Relaxed crystal structures

MnSeO4 (Pnma), relaxed in r2SCAN+U+rVV10:
{"group": "Pnma", "cell": {"a": 9.286, "b": 6.941, "c": 4.943}, "sites": [["Mn", "4a", 0, 0, 0], ["Se", "4c", 0.1821, 0.25, 0.4844], ["O", "4c", 0.1261, 0.25, 0.8028], ["O", "4c", 0.3611, 0.25, 0.4549], ["O", "8d", 0.1265, 0.0516, 0.3406]]}

RbMnO2 (Cmcm), relaxed in r2SCAN+U+rVV10:
{"group": "Cmcm", "cell": {"a": 2.952, "b": 6.122, "c": 12.36}, "sites": [["Mn", "4a", 0, 0, 0], ["Rb", "4c", 0, 0.7011, 0.25], ["O", "8f", 0, 0.3844, 0.0852]]}
